Relaxed point defects in Ti4AlC3 (P63/mmc)

Each is one defect in a periodic cell, named by the atoms that it adds and removes. Nearby atoms may have rearranged, and its site needn't be the most stable one. Unless it was free, the lattice is the bulk crystal's, which may come from another functional.

One interstitial Co atom (Al14C42CoTi56, net moment 1.3 μB), relaxed in r2SCAN with the lattice free:
113
Lattice="6.159 5.3339 0 1.5398 -8.0008 0 0 0 -23.5848" pbc="T T T"
Ti 1.543 -6.229 -22.404
Ti 3.085 -3.565 -22.408
Ti 6.163 -3.552 -22.408
Ti 1.542 -0.888 -22.404
Ti 4.613 -0.892 -22.408
Ti 3.077 1.775 -22.404
Ti 6.16 1.775 -22.424
C 1.537 -4.465 -21.071
C 4.626 -4.448 -21.056
C 3.077 -1.785 -21.056
C 6.158 -1.776 -21.056
C 1.541 0.886 -21.093
C 4.607 0.898 -21.071
C 6.177 3.559 -21.071
Ti 3.082 -5.356 -19.979
Ti 1.548 -2.711 -20.029
Ti 4.62 -2.67 -19.995
Ti 0.017 0.008 -19.979
Ti 3.063 0.006 -19.979
Ti 6.121 0.012 -20.029
Ti 4.653 2.69 -20.029
Co 1.541 0.886 -18.041
Al 3.126 -3.583 -17.704
Al 6.158 -3.507 -17.704
Al 4.577 -0.919 -17.704
Al 6.16 1.775 -17.702
Al 1.177 -6 -17.645
Al 1.527 -1.32 -17.645
Al 3.458 1.977 -17.645
Ti 3.084 -5.35 -15.431
Ti 1.547 -2.719 -15.362
Ti 4.62 -2.67 -15.409
Ti 0.011 0.007 -15.431
Ti 3.067 0.001 -15.431
Ti 6.114 0.017 -15.362
Ti 4.66 2.694 -15.362
C 1.541 0.886 -14.359
C 1.542 -4.472 -14.326
C 4.62 -4.447 -14.346
C 3.081 -1.781 -14.346
C 6.16 -1.781 -14.346
C 4.599 0.897 -14.326
C 6.18 3.566 -14.326
Ti 1.54 -6.229 -13.001
Ti 3.087 -3.566 -12.994
Ti 6.164 -3.55 -12.994
Ti 1.544 -0.891 -13.001
Ti 4.611 -0.893 -12.994
Ti 3.078 1.777 -13.001
Ti 6.16 1.775 -12.975
C 3.08 -5.338 -11.797
C 1.543 -2.67 -11.793
C 4.62 -2.67 -11.797
C 0.002 -0.003 -11.797
C 3.08 -0.002 -11.797
C 6.159 -0.004 -11.793
C 4.62 2.666 -11.793
Ti 1.542 -4.449 -10.596
Ti 4.621 -4.448 -10.598
Ti 3.08 -1.782 -10.598
Ti 6.16 -1.78 -10.598
Ti 1.541 0.886 -10.6
Ti 4.619 0.885 -10.596
Ti 6.16 3.555 -10.596
C 1.541 -6.226 -9.25
C 3.08 -3.559 -9.25
C 6.161 -3.559 -9.25
C 1.541 -0.892 -9.25
C 4.62 -0.891 -9.25
C 3.081 1.775 -9.25
C 6.16 1.775 -9.249
Ti 3.081 -5.337 -8.194
Ti 1.541 -2.67 -8.194
Ti 4.62 -2.67 -8.195
Ti 0.001 -0.002 -8.194
Ti 3.08 -0.003 -8.194
Ti 6.16 -0.003 -8.194
Ti 4.62 2.664 -8.194
Al 1.541 -4.448 -5.91
Al 4.62 -4.448 -5.91
Al 3.081 -1.78 -5.91
Al 6.16 -1.781 -5.91
Al 1.541 0.886 -5.91
Al 4.62 0.886 -5.91
Al 6.161 3.553 -5.91
Ti 3.081 -5.337 -3.626
Ti 1.542 -2.67 -3.626
Ti 4.62 -2.67 -3.624
Ti 0.002 -0.002 -3.626
Ti 3.08 -0.003 -3.626
Ti 6.159 -0.003 -3.626
Ti 4.62 2.665 -3.626
C 1.541 -6.225 -2.569
C 3.081 -3.559 -2.57
C 6.16 -3.559 -2.57
C 1.54 -0.892 -2.569
C 4.62 -0.892 -2.57
C 3.081 1.775 -2.569
C 6.16 1.775 -2.572
Ti 1.542 -4.45 -1.223
Ti 4.621 -4.448 -1.22
Ti 3.08 -1.782 -1.22
Ti 6.16 -1.78 -1.22
Ti 1.541 0.886 -1.222
Ti 4.618 0.887 -1.223
Ti 6.162 3.555 -1.223
C 3.08 -5.336 -0.026
C 1.542 -2.672 -0.026
C 4.62 -2.67 -0.02
C 0 -0.004 -0.026
C 3.082 -0.003 -0.026
C 6.158 -0.003 -0.026
C 4.622 2.666 -0.026
